Relaxed structures from a DFT study of the gas-phase oxidative addition Rh(C2H4)2(acac) + HCl → RhH(C2H4)2(acac)Cl; acac: acetylacetonate

They can include metastable forms and fragments. Learned potentials proposed many of the starting structures.

A free molecule (9 C, 1 Cl, 16 H, 2 O and 1 Rh atoms, singlet), relaxed in ωB97X-D3(BJ):
29
pbc="F F F"
Rh -0.979 -0.795 0.557
C -0.728 -2.861 -0.291
H -1.619 -3.426 -0.005
H 0.238 -3.238 0.055
C -0.795 -1.926 -1.304
H -1.74 -1.734 -1.818
H 0.119 -1.549 -1.772
C -1.17 0.838 1.997
H -0.29 1.465 1.828
H -2.147 1.27 1.77
C -1.074 -0.315 2.75
H -0.118 -0.615 3.188
H -1.976 -0.796 3.135
C 3.204 0.176 0.22
H 3.406 0.304 1.295
H 3.56 -0.827 -0.061
H 3.76 0.933 -0.348
C 1.712 0.253 -0.015
O 1.047 -0.62 0.64
C 1.215 1.228 -0.888
H 1.954 1.882 -1.351
C -0.142 1.462 -1.239
C -0.453 2.574 -2.217
H -0.943 2.141 -3.102
H 0.441 3.13 -2.529
H -1.175 3.264 -1.753
O -1.141 0.825 -0.818
Cl -3.268 -1.072 0.529
H -0.899 -1.969 1.548
